Relaxed point defects in MgAlPt2 (Fm-3m)

Each is one defect in a periodic cell, named by the atoms that it adds and removes. Nearby atoms may have rearranged, and its site needn't be the most stable one. Unless it was free, the lattice is the bulk crystal's, which may come from another functional.

One Al vacancy (Al15Mg16Pt32), relaxed in r2SCAN:
63
Lattice="-6.1894 6.1894 -6.1894 6.1894 6.1894 -6.1894 6.1894 -6.1894 -6.1894" pbc="T T T"
Al 6.189 6.189 -15.473
Pt 1.557 1.557 -13.929
Pt 4.633 1.557 -13.929
Pt 1.557 4.633 -13.929
Pt 4.633 4.633 -13.929
Al 9.284 0.001 -12.378
Al 6.19 3.095 -12.38
Al 3.095 6.19 -12.38
Al 0.001 9.284 -12.378
Mg 3.095 3.095 -12.299
Pt 1.507 1.507 -10.872
Pt 4.683 1.507 -10.872
Pt 1.507 4.683 -10.872
Pt 4.683 4.683 -10.872
Pt 1.557 -1.55 -10.822
Pt 4.633 -1.55 -10.822
Pt -1.55 1.557 -10.822
Pt 7.739 1.557 -10.822
Pt -1.55 4.633 -10.822
Pt 7.739 4.633 -10.822
Pt 1.557 7.739 -10.822
Pt 4.633 7.739 -10.822
Al 6.19 -0.001 -9.284
Mg 9.284 0 -9.284
Mg 3.095 0.08 -9.284
Mg 0.08 3.095 -9.284
Mg 6.109 3.095 -9.284
Mg 3.095 6.109 -9.284
Al -0.001 6.19 -9.284
Mg 0 9.284 -9.284
Pt 1.557 -1.55 -7.746
Pt 4.633 -1.55 -7.746
Pt 1.507 1.507 -7.696
Pt 4.683 1.507 -7.696
Pt -1.55 1.557 -7.746
Pt 7.739 1.557 -7.746
Pt -1.55 4.633 -7.746
Pt 7.739 4.633 -7.746
Pt 1.507 4.683 -7.696
Pt 4.683 4.683 -7.696
Pt 1.557 7.739 -7.746
Pt 4.633 7.739 -7.746
Mg 3.095 3.095 -6.269
Mg 3.095 -3.095 -6.189
Al 6.189 -3.095 -6.19
Mg 0 0 -6.189
Al 3.095 -0.001 -6.189
Mg 6.189 0 -6.189
Mg -3.095 3.095 -6.189
Al -0.001 3.095 -6.189
Al -3.095 6.189 -6.19
Mg 0 6.189 -6.189
Pt 1.557 1.557 -4.64
Pt 4.633 1.557 -4.64
Pt 1.557 4.633 -4.64
Pt 4.633 4.633 -4.64
Al 3.095 -3.095 -3.095
Al 0.001 0.001 -3.095
Mg 3.095 0 -3.095
Al -3.095 3.095 -3.095
Mg 0 3.095 -3.095
Al 3.095 3.095 -3.095
Mg 0 0 0
